Relaxed surfaces of LuBiO4 (P21/c)

Miller indices refer to the conventional cell with roughly a = 7.3 Å, b = 5.5 Å, c = 7.6 Å, beta = 103.0°. A slab's termination, or an adsorbate's site, needn't be the most stable one. Unless it was free, the lattice is the bulk crystal's, which may come from another functional.

A (100) slab (8 Bi, 8 Lu and 32 O atoms), relaxed in r2SCAN+rVV10:
48
Lattice="5.3246 0 0 0 7.5683 0 0 0 28.7213" pbc="T T F"
O 0.001 1.872 7.567
O 2.661 5.657 7.567
Lu 1.421 0.273 8.02
Lu 1.242 4.058 8.02
O 2.5 2.313 8.081
O 0.163 6.097 8.081
Bi 4.123 1.958 9.271
Bi 3.864 5.742 9.271
O 3.119 0.094 9.351
O 4.868 3.878 9.351
O 0.512 0.836 9.955
O 2.15 4.62 9.955
O 3.219 2.137 11.184
O 4.768 5.921 11.184
Bi 1.478 1.087 11.797
Bi 1.185 4.871 11.797
O 0.449 2.937 11.855
O 2.214 6.721 11.855
O 5.305 0.687 13.139
O 2.682 4.471 13.139
Lu 4.096 2.804 13.348
Lu 3.891 6.589 13.348
O 2.652 1.173 13.575
O 0.01 4.957 13.575
O 5.315 2.611 15.147
O 2.672 6.395 15.147
Lu 1.434 0.98 15.373
Lu 1.229 4.764 15.373
O 2.643 3.097 15.582
O 0.02 6.881 15.582
O 3.111 0.848 16.867
Bi 4.14 2.697 16.924
O 4.876 4.632 16.867
Bi 3.847 6.481 16.924
O 0.557 1.647 17.537
O 2.106 5.431 17.537
O 3.174 2.949 18.766
O 4.813 6.733 18.766
Bi 1.461 1.827 19.45
O 0.457 3.69 19.371
Bi 1.201 5.611 19.45
O 2.205 7.474 19.371
O 5.162 1.471 20.64
O 2.825 5.256 20.64
Lu 4.083 3.511 20.701
Lu 3.904 7.295 20.701
O 2.664 1.912 21.155
O 5.323 5.696 21.155
